Relaxed crystal structures

MnAsO4 (P21/c), relaxed in r2SCAN:
{"group": "P2_1/c", "cell": {"a": 4.805, "b": 8.953, "c": 7.969, "beta": 122.89}, "sites": [["Mn", "2a", 0, 0, 0], ["Mn", "2d", 0.5, 0, 0.5], ["As", "4e", 0.1812, 0.1799, 0.7175], ["O", "4e", 0.143, 0.1301, 0.2267], ["O", "4e", 0.1751, 0.6233, 0.9879], ["O", "4e", 0.2439, 0.1219, 0.936], ["O", "4e", 0.4887, 0.6209, 0.7875]]}

VO2 (P21/c), relaxed in r2SCAN:
{"group": "P2_1/c", "cell": {"a": 5.677, "b": 4.54, "c": 5.346, "beta": 122.07}, "sites": [["V", "4e", 0.2473, 0.9918, 0.0178], ["O", "4e", 0.1029, 0.2031, 0.2054], ["O", "4e", 0.3999, 0.6957, 0.3023]]}

HoCrO3 (Pnma), relaxed in r2SCAN:
{"group": "Pnma", "cell": {"a": 5.519, "b": 7.504, "c": 5.203}, "sites": [["Ho", "4c", 0.0701, 0.25, 0.4806], ["Cr", "4a", 0, 0, 0], ["O", "4c", 0.4632, 0.25, 0.6094], ["O", "8d", 0.1974, 0.5555, 0.692]]}

Ag4Mn3O8 (R32), relaxed in r2SCAN:
{"group": "R32", "cell": {"a": 12.622, "c": 15.247}, "sites": [["Ag", "3a", 0, 0, 0], ["Ag", "9e", 0.3377, 0, 0.5], ["Ag", "18f", 0.037, 0.1545, 0.5954], ["Ag", "18f", 0.0654, 0.5242, 0.6439], ["Mn", "9d", 0.5407, 0, 0], ["Mn", "9e", 0.7045, 0, 0.5], ["Mn", "18f", 0.0543, 0.9025, 0.195], ["O", "6c", 0, 0, 0.2629], ["O", "18f", 0.0151, 0.7579, 0.7455], ["O", "18f", 0.0517, 0.5619, 0.7827], ["O", "18f", 0.0499, 0.8345, 0.421], ["O", "18f", 0.0501, 0.1424, 0.8648], ["O", "18f", 0.0598, 0.2456, 0.2723]]}
